Relaxed surfaces of Zr2Al7Ta4 (R-3m)

Miller indices refer to the conventional cell with roughly a = 5.2 Å, c = 28.4 Å. A slab's termination, or an adsorbate's site, needn't be the most stable one. Unless it was free, the lattice is the bulk crystal's, which may come from another functional.

A (0001) slab (7 Al, 4 Ta and 2 Zr atoms), relaxed in RPBE with the first 7 atoms held:
13
Lattice="5.2479 0 0 -2.6239 4.5448 0 0 0 22.7914" pbc="T T F"
Al 1.308 0.755 6.268
Al 3.94 0.755 6.268
Al 2.624 3.035 6.268
Ta 0 3.03 7.373
Ta 2.624 1.515 8.692
Ta 0 0 8.764
Ta 0 3.03 9.985
Al 1.326 0.766 11.227
Al 3.922 0.766 11.227
Al 2.624 3.013 11.227
Zr 0 3.03 12.812
Al 0 0 13.747
Zr 2.624 1.515 13.866

A (0001) slab (7 Al, 4 Ta and 2 Zr atoms), relaxed in RPBE with the first 7 atoms held:
13
Lattice="5.2479 0 0 -2.6239 4.5448 0 0 0 22.7914" pbc="T T F"
Zr 2.624 1.515 6.438
Al 0 0 6.562
Zr 0 3.03 7.49
Al 1.327 0.766 9.086
Al 3.921 0.766 9.086
Al 2.624 3.013 9.086
Ta 0 3.03 10.307
Ta 0 0 11.478
Ta 2.624 1.515 11.517
Ta 0 3.03 12.9
Al 1.309 0.756 13.97
Al 3.938 0.756 13.97
Al 2.624 3.033 13.97
